Relaxed structures from a DFT study of these cases:
- C on O's site with added F near the interface of amorphous Al2O3 on amorphous InGaZnO4
- C on O's site near the interface of amorphous Al2O3 on amorphous InGaZnO4

They can include metastable forms and reference structures, such as a clean host or a free molecule. Learned potentials proposed many of the starting structures, and made any amorphous part.

A periodic cell (Al52CGa20In20O157Zn20), relaxed in r2SCAN:
270
Lattice="11 0 0 0 11 0 0 0 25.6374" pbc="T T T"
O 7.574 9.472 0.217
O 0.276 9.904 0.239
Ga 8.289 3.753 0.321
In 2.565 3.937 0.496
O 5.698 7.179 0.65
Zn 6.933 0.24 0.674
Zn 3.547 0.528 0.677
Ga 5.686 5.294 1.082
O 8.958 5.33 1.1
In 3.571 7.505 1.079
O 1.382 7.707 1.125
In 9.408 9.076 1.058
O 5.846 3.216 1.177
In 10.943 6.133 1.171
O 3.831 5.379 1.304
O 3.074 2.19 1.638
O 9.076 2.662 1.611
Zn 10.981 2.879 1.642
O 3.343 9.793 1.583
O 0.397 0.957 1.739
Zn 1.465 9.628 1.843
O 0.927 4.458 2.179
O 5.814 0.27 2.338
O 9.646 7.53 2.54
O 8.8 10.579 2.474
Ga 5.808 2.1 2.577
O 6.39 5.544 2.869
Zn 8.443 5.803 2.968
Ga 10.374 0.285 3.1
O 4.3 7.685 3.09
Ga 2.845 2.011 3.438
Zn 8.855 2.864 3.52
O 0.408 9.713 3.502
In 4.28 9.865 3.478
O 1.061 6.707 3.697
O 7.171 2.055 3.821
O 4.599 2.662 3.891
Zn 5.002 4.672 3.993
Ga 1.345 4.864 3.97
Ga 10.738 7.965 3.978
O 2.9 0.336 4.133
In 7.388 10.899 4.147
O 9.346 4.54 4.267
Zn 2.878 7.109 4.28
In 6.029 7.305 4.313
O 1.636 2.996 4.365
O 10.112 1.456 4.494
O 6.032 9.371 4.454
O 3.214 5.177 4.56
O 7.927 6.883 5.017
Zn 1.61 10.174 5.048
O 2.969 8.82 5.137
Ga 5.705 2.397 5.518
O 6.183 4.199 5.537
O 8.777 10.053 5.499
Zn 0.116 2.958 5.665
O 10.656 8.108 5.776
O 6.576 0.866 5.949
O 0.854 4.907 5.892
In 8.271 4.974 5.98
O 5.063 6.81 6.151
In 2.792 4.032 6.377
In 9.776 0.545 6.504
O 4.13 2.306 6.589
In 8.672 8.228 6.615
O 0.837 10.736 6.741
Zn 0.294 6.528 6.75
O 9.7 2.64 7.021
In 3.878 8.286 6.951
Zn 2.724 0.923 7.121
O 1.478 2.525 7.181
O 4.139 10.389 7.329
Zn 5.64 5.394 7.426
O 9.411 6.286 7.397
O 1.745 7.676 7.63
In 6.348 10.815 7.693
O 7.416 4.443 7.819
O 7.037 8.801 7.823
Ga 0.82 9.289 7.923
O 3.985 4.494 8.021
O 8.429 0.413 8.148
In 8.077 2.557 8.528
Ga 4.401 2.714 8.563
O 10.115 9.038 8.627
O 6.066 1.88 8.661
In 0.235 3.055 8.803
Zn 8.551 5.512 9.044
O 3.317 1.173 9.122
O 4.192 8.315 9.056
Ga 3.871 10.213 9.239
O 5.921 6.091 9.33
O 1.955 9.76 9.375
O 10.949 1.107 9.504
Zn 2.279 7.584 9.6
O 9.436 3.804 9.662
In 6.295 8.134 9.681
O 5.686 10.392 9.835
O 1.671 3.911 10.022
In 9.36 10.926 9.993
Zn 1.639 0.527 10.116
O 8.33 7.061 10.239
Ga 9.992 7.908 10.158
O 4.527 3.414 10.398
Ga 4.717 5.272 10.438
O 0.496 6.928 10.384
Zn 6.109 1.277 10.579
O 8.069 1.501 10.578
O 3.217 6.407 10.809
Ga 2.865 3.02 11.187
O 9.791 9.388 11.308
In 1.187 5.342 11.612
O 2.195 1.404 11.697
In 9.181 2.811 11.758
O 5.928 8.426 11.943
O 3.449 9.362 11.854
Zn 7.555 6.272 11.98
Ga 4.245 7.464 12.05
O 5.428 5.866 12.12
O 5.289 1.242 12.286
O 10.932 3.701 12.282
O 8.066 4.5 12.391
Zn 5.053 10.341 12.399
O 2.805 4.237 12.546
O 10.167 1.021 12.742
Ga 0.971 1.271 13.044
Ga 9.846 8.998 13.125
O 8.387 7.774 13.171
Ga 2.336 9.15 13.332
O 0.587 8.324 13.409
Zn 4.268 4.722 13.591
O 3.228 7.369 13.554
Ga 5.978 2.09 13.747
O 7.866 2.163 13.698
O 0.594 5.644 13.673
Ga 6.773 8.43 13.713
O 1.599 10.786 13.925
O 6.338 10.167 14.025
Al 0.1 4.01 14.06
Al 7.878 4.099 14.097
O 0.996 2.515 14.354
C 5.893 3.943 14.431
Al 0.685 7.043 14.647
O 9.515 9.942 14.654
In 9.346 1.067 14.773
O 9.497 3.776 14.861
O 7.681 5.723 14.969
O 5.792 7.596 15.137
O 3.17 9.273 15.128
O 5.276 1.311 15.352
Al 3.615 7.537 15.373
Al 5.894 5.742 15.483
O 4.098 5.786 15.483
Al 6.239 10.868 15.638
O 10.291 7.335 15.663
Al 2.016 10.492 15.66
O 3.052 3.448 15.814
O 1.952 6.829 15.806
Al 1.413 2.548 16.1
O 0.677 4.286 16.13
Al 2.469 5.103 16.13
Al 8.771 6.554 16.054
O 7.847 0.341 16.212
O 5.839 3.931 16.22
Al 9.863 9.039 16.175
O 2.342 1.062 16.314
Al 4.516 2.633 16.299
O 8.201 8.238 16.418
O 0.53 9.746 16.377
O 10.566 1.877 16.505
Al 9.857 3.589 16.678
O 5.576 9.704 16.765
Al 6.495 8.133 16.898
O 8.059 2.856 17.228
O 8.972 5.173 17.174
O 6.571 6.243 17.282
O 3.964 7.705 17.314
Al 7.27 4.42 17.459
O 2.778 10.217 17.714
Al 7.886 1.19 17.76
Al 4.234 9.34 17.846
O 4.342 2.032 17.931
O 2.529 5.233 17.899
O 1.555 2.597 18.079
Al 1.037 9.616 18.075
Al 2.671 1.103 18.164
Al 2.738 6.908 18.345
O 10.321 3.521 18.506
O 10.164 9.112 18.46
O 6.48 0.518 18.62
Al 10.886 1.796 18.63
Al 1.147 4.326 18.642
O 1.373 7.981 18.578
O 9.309 0.834 18.749
O 6.672 8.411 18.688
O 0.871 0.217 18.838
O 0.104 5.767 18.875
Al 7.167 6.72 19.127
O 7.409 4.745 19.234
Al 9.44 5.051 19.18
Al 10.677 7.452 19.247
O 8.913 6.837 19.299
Al 5.154 1.525 19.463
O 4.553 9.361 19.637
Al 9.477 10.306 19.616
Al 6.378 9.935 19.77
O 3.38 0.923 19.874
O 3.451 6.754 19.96
O 0.435 1.92 20.448
O 1.846 4.258 20.356
O 5.934 6.367 20.363
O 6.016 2.798 20.459
O 7.995 10.119 20.467
Al 0.953 0.206 20.721
Al 4.84 7.76 20.746
Al 6.142 4.61 20.783
O 2.075 9.787 20.847
O 5.591 0.351 20.869
O 9.738 4.725 20.917
Al 3.77 10.499 20.937
O 0.091 7.5 20.978
Al 2.937 5.479 21.061
O 10.432 10.357 21.061
Al 1.274 3.007 21.481
O 6.196 8.768 21.452
O 4.359 4.554 21.625
Al 6.606 1.653 21.826
Al 0.032 5.801 21.785
Al 1.66 8.185 21.762
O 3.604 8.244 22.011
O 1.8 6.288 22.146
Al 7.588 9.607 22.116
O 8.274 2.334 22.257
O 7.184 4.843 22.294
Al 8.878 4.195 22.387
O 0.98 0.468 22.534
O 2.667 2.459 22.505
O 0.384 3.971 22.631
O 3.867 10.947 22.749
Al 4.132 3.359 22.916
Al 10.593 10.235 22.865
O 6.985 0.09 22.996
O 9.053 9.074 22.982
O 5.605 2.393 23.124
O 9.77 5.947 23.07
Al 2.455 0.849 23.305
O 0.759 8.858 23.268
O 5.018 6.427 23.589
Al 4.139 7.899 23.634
Al 6.573 5.748 23.704
Al 5.347 10.823 23.737
Al 9.267 7.461 23.762
Al 8.709 1.728 23.883
O 9.992 0.524 24.191
O 9.302 3.547 24.218
O 7.57 7.158 24.189
O 5.354 9.117 24.246
Al 0.09 3.93 24.335
O 4.051 3.466 24.684
O 2.822 8.038 24.763
O 2.142 0.524 24.965
Al 5.709 2.641 25.023
Al 1.038 8.387 25.008
O 6.684 4.599 25.095
O 5.192 0.804 25.224
O 7.497 1.944 25.182
O 0.987 5.144 25.213
O 10.259 7.659 25.224
Al 6.553 8.216 25.2
O 0.579 2.568 25.342
Al 0.437 0.734 25.507

A periodic cell (Al52CGa20In20O157Zn20, charge +1, net moment 1 μB), relaxed in r2SCAN:
270
Lattice="11 0 0 0 11 0 0 0 25.6374" pbc="T T T"
O 7.578 9.484 0.218
O 0.277 9.914 0.245
Ga 8.293 3.76 0.325
In 2.572 3.944 0.509
O 5.694 7.186 0.643
Zn 6.952 0.254 0.69
Zn 3.55 0.536 0.678
Ga 5.69 5.302 1.083
O 8.965 5.336 1.1
In 3.571 7.513 1.084
O 1.387 7.719 1.134
In 9.411 9.086 1.059
O 5.852 3.225 1.177
In 10.949 6.142 1.179
O 3.836 5.386 1.319
O 3.084 2.194 1.647
O 9.082 2.666 1.611
Zn 10.987 2.888 1.649
O 3.341 9.81 1.596
O 0.405 0.966 1.745
Zn 1.464 9.642 1.849
O 0.931 4.467 2.188
O 5.822 0.283 2.352
O 9.644 7.544 2.541
O 8.79 10.602 2.461
Ga 5.794 2.115 2.578
O 6.389 5.558 2.867
Zn 8.443 5.818 2.962
Ga 10.364 0.299 3.092
O 4.291 7.697 3.094
Ga 2.841 2.019 3.445
Zn 8.85 2.879 3.514
O 0.399 9.728 3.506
In 4.267 9.878 3.492
O 1.046 6.713 3.713
O 7.158 2.087 3.826
O 4.593 2.681 3.896
Zn 4.986 4.691 3.978
Ga 1.337 4.871 3.982
Ga 10.731 7.982 3.981
In 7.369 10.916 4.128
O 2.902 0.356 4.17
O 9.354 4.553 4.262
Zn 2.865 7.121 4.276
In 6.021 7.319 4.301
O 1.633 3.006 4.37
O 10.105 1.468 4.488
O 6.018 9.385 4.472
O 3.206 5.192 4.575
O 7.924 6.895 4.995
O 2.952 8.831 5.14
Zn 1.594 10.187 5.053
Ga 5.721 2.422 5.504
O 6.173 4.232 5.534
O 8.762 10.055 5.47
Zn 0.128 2.954 5.667
O 10.652 8.129 5.783
O 6.595 0.893 5.948
O 0.854 4.909 5.914
In 8.269 4.99 5.961
O 5.067 6.828 6.148
In 2.8 4.054 6.394
In 9.761 0.544 6.472
O 4.151 2.336 6.597
In 8.654 8.234 6.58
Zn 0.285 6.538 6.742
O 0.816 10.748 6.748
In 3.872 8.294 6.943
O 9.732 2.626 7.035
Zn 2.751 0.933 7.097
O 1.504 2.521 7.181
O 4.145 10.4 7.319
Zn 5.65 5.39 7.388
O 9.395 6.309 7.384
O 1.734 7.686 7.63
In 6.35 10.823 7.674
O 7.427 4.434 7.799
O 7.045 8.816 7.81
Ga 0.809 9.297 7.919
O 8.436 0.415 8.136
O 4 4.512 8.053
In 8.087 2.554 8.504
Ga 4.41 2.713 8.561
O 6.076 1.878 8.654
O 10.121 9.065 8.675
In 0.252 3.052 8.789
Zn 8.541 5.526 9.018
O 3.324 1.175 9.127
O 4.191 8.322 9.053
Ga 3.873 10.225 9.226
O 5.943 6.099 9.301
O 1.956 9.775 9.367
O 10.925 1.163 9.627
O 9.444 3.819 9.637
Zn 2.268 7.605 9.588
In 6.303 8.14 9.653
O 5.69 10.386 9.834
O 1.695 3.904 10.012
In 9.356 10.903 9.973
Zn 1.64 0.534 10.114
O 8.334 7.055 10.246
Ga 9.992 7.914 10.187
O 4.542 3.407 10.399
Ga 4.699 5.269 10.353
O 0.503 6.943 10.399
Zn 6.12 1.282 10.557
O 8.075 1.496 10.579
O 3.216 6.407 10.78
Ga 2.879 3.005 11.188
O 9.751 9.386 11.348
In 1.228 5.349 11.587
O 2.178 1.404 11.713
In 9.234 2.836 11.658
O 3.447 9.345 11.845
Zn 7.545 6.237 11.942
O 5.945 8.419 11.933
Ga 4.241 7.493 11.993
O 5.429 5.872 12.062
O 5.27 1.198 12.246
O 10.952 3.723 12.245
Zn 5.097 10.3 12.348
O 8.053 4.455 12.376
O 2.829 4.226 12.546
O 10.115 1.09 12.805
Ga 0.946 1.271 13.054
O 8.392 7.697 13.223
Ga 9.831 8.965 13.155
Ga 2.336 9.158 13.323
O 0.598 8.321 13.399
Zn 4.274 4.952 13.485
O 3.274 7.333 13.534
Ga 5.865 2.04 13.729
O 0.643 5.633 13.668
Ga 6.775 8.391 13.713
O 7.742 2.212 13.858
O 1.592 10.79 13.931
Al 0.112 4.008 14.009
O 6.367 10.13 14.016
Al 7.915 4.049 14.07
O 0.994 2.527 14.355
C 5.724 3.858 14.503
Al 0.708 7.039 14.631
O 9.496 9.918 14.682
In 9.307 1.054 14.8
O 9.528 3.814 14.842
O 7.62 5.601 14.98
O 5.796 7.553 15.148
O 3.174 9.261 15.103
O 5.181 1.195 15.311
Al 3.626 7.53 15.361
Al 5.867 5.709 15.524
O 4.089 5.756 15.45
O 10.296 7.32 15.623
Al 6.235 10.824 15.628
Al 2.035 10.492 15.662
O 3.004 3.443 15.801
O 1.965 6.828 15.797
O 5.707 3.775 15.964
Al 8.783 6.513 15.965
Al 1.386 2.547 16.104
Al 2.451 5.095 16.128
O 7.819 0.349 16.224
O 0.666 4.295 16.182
Al 9.866 9.008 16.203
O 2.391 1.083 16.302
Al 4.349 2.451 16.262
O 8.189 8.155 16.413
O 0.542 9.74 16.366
O 10.544 1.893 16.497
Al 9.899 3.634 16.668
O 5.594 9.662 16.77
Al 6.485 8.075 16.915
O 7.97 2.89 17.232
O 8.999 5.205 17.165
O 6.494 6.119 17.274
O 3.975 7.691 17.303
Al 7.353 4.487 17.551
O 2.782 10.214 17.689
Al 7.851 1.21 17.767
Al 4.237 9.331 17.842
O 4.319 2.004 17.943
O 2.55 5.23 17.894
O 1.54 2.587 18.079
Al 1.042 9.613 18.065
Al 2.647 1.088 18.199
Al 2.753 6.901 18.352
O 10.163 9.109 18.428
O 10.299 3.527 18.509
O 6.461 0.505 18.621
Al 10.869 1.806 18.648
Al 1.168 4.325 18.64
O 1.387 7.983 18.574
O 9.294 0.844 18.736
O 6.68 8.358 18.694
O 0.874 0.219 18.825
O 0.13 5.766 18.884
Al 9.484 5.059 19.238
Al 7.217 6.734 19.246
O 7.483 4.783 19.301
Al 10.709 7.453 19.263
O 8.956 6.85 19.357
Al 5.143 1.515 19.476
O 4.558 9.353 19.628
Al 9.477 10.309 19.6
Al 6.373 9.928 19.775
O 3.365 0.91 19.895
O 3.464 6.747 19.966
O 0.435 1.921 20.448
O 1.863 4.251 20.354
O 5.937 6.353 20.405
O 6.023 2.798 20.452
O 7.998 10.112 20.452
Al 0.961 0.203 20.721
Al 6.13 4.598 20.835
Al 4.841 7.754 20.759
O 2.074 9.778 20.839
O 5.588 0.345 20.873
O 9.779 4.713 20.954
O 0.12 7.494 20.99
O 10.436 10.354 21.044
Al 3.77 10.48 20.956
Al 2.947 5.472 21.071
O 6.211 8.763 21.433
Al 1.282 3.006 21.487
O 4.364 4.542 21.638
Al 6.612 1.649 21.833
Al 0.061 5.8 21.826
Al 1.671 8.189 21.776
O 3.616 8.271 22.012
Al 7.596 9.609 22.113
O 1.829 6.294 22.163
O 8.277 2.337 22.261
O 7.193 4.844 22.315
Al 8.884 4.199 22.41
O 0.983 0.465 22.526
O 2.673 2.449 22.504
O 0.433 3.988 22.651
O 3.87 10.945 22.759
Al 4.129 3.349 22.931
Al 10.596 10.238 22.86
O 6.987 0.089 22.989
O 9.06 9.077 22.974
O 5.608 2.391 23.126
O 9.781 5.954 23.088
Al 2.455 0.845 23.308
O 0.765 8.865 23.272
O 5.021 6.436 23.57
Al 4.143 7.908 23.64
Al 6.575 5.761 23.717
Al 5.352 10.831 23.746
Al 9.273 7.47 23.771
Al 8.72 1.734 23.887
O 10 0.528 24.187
O 9.317 3.551 24.216
O 7.574 7.171 24.192
O 5.362 9.123 24.243
Al 0.105 3.937 24.349
O 4.056 3.467 24.694
O 2.825 8.047 24.767
O 2.144 0.526 24.968
Al 5.715 2.643 25.029
Al 1.042 8.398 25.016
O 6.69 4.61 25.101
O 5.201 0.808 25.234
O 7.505 1.953 25.182
O 0.997 5.154 25.226
O 10.265 7.669 25.23
Al 6.558 8.229 25.205
O 0.586 2.574 25.351
Al 0.441 0.741 25.512

A periodic cell (Al52CGa20In20O157Zn20, charge +1, net moment 1 μB), relaxed in r2SCAN:
270
Lattice="11 0 0 0 11 0 0 0 25.6374" pbc="T T T"
O 7.578 9.477 0.225
Ga 8.289 3.75 0.325
O 0.276 9.913 0.255
In 2.574 3.938 0.496
Zn 6.936 0.246 0.655
Zn 3.553 0.517 0.666
O 5.704 7.184 0.656
Ga 5.694 5.299 1.085
O 8.972 5.318 1.113
In 3.577 7.501 1.07
O 1.39 7.71 1.133
In 9.411 9.074 1.06
O 5.864 3.216 1.182
In 10.951 6.136 1.167
O 3.839 5.378 1.316
O 3.1 2.183 1.627
O 9.078 2.647 1.611
Zn 10.978 2.887 1.641
O 3.352 9.787 1.581
O 0.418 0.968 1.752
Zn 1.475 9.627 1.844
O 0.937 4.456 2.176
O 5.828 0.249 2.339
O 9.652 7.53 2.545
O 8.815 10.572 2.488
Ga 5.805 2.082 2.564
O 6.4 5.538 2.876
Zn 8.461 5.796 2.974
Ga 10.388 0.285 3.095
O 4.315 7.679 3.089
Ga 2.854 1.989 3.418
Zn 8.837 2.851 3.507
O 0.417 9.71 3.507
In 4.304 9.855 3.465
O 1.055 6.694 3.708
O 7.162 2.032 3.822
O 4.604 2.645 3.885
Zn 5.012 4.651 3.987
Ga 1.362 4.85 3.959
Ga 10.744 7.966 3.979
O 2.925 0.323 4.137
In 7.396 10.873 4.135
Zn 2.873 7.102 4.241
O 9.354 4.507 4.278
In 6.037 7.283 4.308
O 1.661 2.982 4.355
O 10.116 1.438 4.505
O 6.035 9.351 4.482
O 3.228 5.176 4.56
O 7.946 6.864 4.995
Zn 1.63 10.163 5.028
O 2.976 8.797 5.134
Ga 5.728 2.359 5.491
O 6.193 4.161 5.532
O 8.774 10.018 5.508
Zn 0.1 2.942 5.619
O 10.679 8.099 5.787
O 0.857 4.864 5.879
O 6.615 0.843 5.953
In 8.243 4.954 5.962
O 5.141 6.777 6.196
In 2.802 3.979 6.338
In 9.791 0.508 6.491
O 4.144 2.247 6.57
In 8.681 8.188 6.6
Zn 0.295 6.484 6.708
O 0.867 10.706 6.739
In 3.907 8.244 6.914
O 9.704 2.603 7.032
Zn 2.725 0.878 7.087
O 1.48 2.474 7.136
O 4.176 10.336 7.318
O 9.415 6.253 7.377
Zn 5.639 5.354 7.49
O 1.775 7.602 7.608
In 6.368 10.746 7.663
O 7.406 4.436 7.825
O 7.062 8.737 7.848
Ga 0.87 9.229 7.881
O 3.989 4.445 7.989
O 8.431 0.383 8.14
In 8.05 2.532 8.5
Ga 4.404 2.655 8.517
O 10.174 9.041 8.619
O 6.063 1.807 8.65
In 0.214 3.021 8.722
Zn 8.559 5.51 9.029
O 4.2 8.239 9.041
O 3.302 1.118 9.103
Ga 3.884 10.166 9.209
O 1.989 9.704 9.352
O 5.989 5.969 9.528
Zn 2.369 7.425 9.526
O 10.926 1.135 9.578
O 9.426 3.792 9.634
In 6.284 8.05 9.682
O 5.693 10.291 9.845
O 1.614 3.92 9.95
In 9.343 10.914 9.966
Zn 1.612 0.445 10.082
Ga 10.11 7.95 10.145
O 8.453 7.098 10.203
O 4.465 3.306 10.355
O 0.602 6.945 10.406
Zn 6.107 1.162 10.551
O 8.054 1.498 10.589
Ga 4.774 5.107 10.593
O 3.377 6.358 10.861
Ga 2.77 2.941 11.069
O 9.866 9.425 11.311
In 1.127 5.3 11.597
O 2.11 1.352 11.68
In 9.221 2.865 11.653
O 3.414 9.413 11.914
Zn 7.93 6.434 11.986
Ga 4.098 7.602 12.027
O 5.918 7.963 11.967
O 5.21 1.291 12.213
O 10.983 3.639 12.292
O 5.604 5.196 12.349
O 2.749 4.199 12.399
O 8.339 4.66 12.384
Zn 4.775 10.531 12.63
O 10.049 1.131 12.825
Ga 0.892 1.292 13.05
Ga 9.82 9.115 13.143
O 8.349 7.921 13.203
Ga 2.222 9.133 13.383
C 5.657 4.485 13.503
O 3.154 7.369 13.538
O 0.499 8.318 13.465
Ga 5.764 2.401 13.552
O 0.563 5.644 13.669
Ga 6.654 8.404 13.717
O 7.627 2.426 13.785
O 1.528 10.796 13.931
Zn 3.648 4.197 13.994
Al 7.988 4.2 14.034
O 6.167 10.155 13.984
Al 0.122 4 14.078
O 1.102 2.552 14.338
Al 0.571 7.02 14.702
O 9.499 10.064 14.656
In 9.21 1.2 14.797
O 9.525 3.723 14.857
O 7.639 5.665 14.993
O 5.719 7.537 15.133
O 3.13 9.277 15.108
O 5.263 1.544 15.238
Al 5.811 5.597 15.327
O 4.003 5.733 15.424
Al 3.587 7.525 15.356
Al 6.126 10.995 15.564
O 10.165 7.314 15.698
Al 1.974 10.49 15.684
O 3.101 3.472 15.789
O 1.898 6.858 15.814
Al 1.379 2.532 16.116
O 0.702 4.298 16.091
Al 9.818 9.065 16.119
O 7.733 0.441 16.159
Al 2.383 5.145 16.193
Al 8.586 6.601 16.201
O 2.312 1.063 16.314
O 8.133 8.382 16.343
Al 4.627 2.768 16.407
O 0.493 9.722 16.38
O 10.565 1.906 16.493
O 5.823 4.112 16.477
Al 9.823 3.595 16.716
O 5.509 9.781 16.702
Al 6.455 8.207 16.884
O 8.07 2.874 17.247
O 8.99 5.164 17.195
O 6.806 6.399 17.305
O 3.976 7.704 17.303
Al 7.259 4.447 17.515
O 2.747 10.207 17.687
Al 7.858 1.207 17.761
Al 4.219 9.36 17.843
O 4.329 2.02 17.937
O 2.518 5.245 17.932
O 1.563 2.624 18.063
Al 1.002 9.615 18.086
Al 2.653 1.098 18.163
Al 2.754 6.926 18.376
O 10.334 3.531 18.523
O 10.18 9.126 18.516
O 6.463 0.545 18.628
Al 10.881 1.805 18.642
O 1.384 7.988 18.59
O 9.304 0.829 18.714
Al 1.144 4.329 18.707
O 6.662 8.51 18.674
O 0.877 0.239 18.828
O 0.111 5.775 18.906
Al 7.192 6.814 19.124
Al 9.434 5.075 19.2
O 7.436 4.773 19.274
O 8.933 6.878 19.302
Al 10.692 7.468 19.273
Al 5.137 1.546 19.486
O 4.533 9.382 19.636
Al 9.466 10.323 19.632
Al 6.364 9.981 19.785
O 3.362 0.928 19.875
O 3.463 6.763 19.979
O 5.95 6.413 20.341
O 0.443 1.942 20.441
O 1.867 4.26 20.386
O 6.012 2.823 20.46
O 7.984 10.165 20.483
Al 0.955 0.225 20.724
Al 6.167 4.647 20.776
Al 4.843 7.784 20.755
O 5.578 0.376 20.88
O 9.747 4.746 20.931
O 2.061 9.798 20.851
Al 3.754 10.505 20.947
O 0.097 7.514 21.003
Al 2.949 5.493 21.09
O 10.425 10.396 21.072
Al 1.28 3.007 21.505
O 6.193 8.8 21.453
O 4.381 4.582 21.636
Al 6.611 1.678 21.829
Al 0.04 5.813 21.805
Al 1.659 8.202 21.779
O 3.605 8.273 22.015
Al 7.591 9.628 22.126
O 1.808 6.304 22.166
O 8.279 2.354 22.259
O 7.192 4.868 22.298
Al 8.883 4.214 22.397
O 0.984 0.504 22.532
O 2.683 2.476 22.517
O 0.388 3.979 22.642
O 3.864 10.957 22.755
Al 4.147 3.38 22.92
Al 10.595 10.259 22.871
O 6.989 0.111 23.002
O 9.056 9.088 22.984
O 5.614 2.409 23.13
O 9.776 5.956 23.088
Al 2.46 0.866 23.312
O 0.764 8.888 23.279
O 5.024 6.451 23.592
Al 4.141 7.92 23.638
Al 6.576 5.763 23.71
Al 5.35 10.839 23.734
Al 9.27 7.475 23.765
Al 8.713 1.738 23.882
O 9.998 0.535 24.197
O 9.306 3.554 24.228
O 7.575 7.171 24.195
Al 0.092 3.938 24.345
O 5.358 9.134 24.252
O 4.064 3.483 24.689
O 2.822 8.049 24.765
O 2.141 0.524 24.968
Al 5.715 2.652 25.024
Al 1.041 8.401 25.014
O 6.688 4.61 25.101
O 5.197 0.814 25.225
O 7.501 1.951 25.182
O 0.997 5.15 25.217
O 10.266 7.667 25.229
Al 6.555 8.226 25.204
O 0.586 2.575 25.35
Al 0.441 0.742 25.514
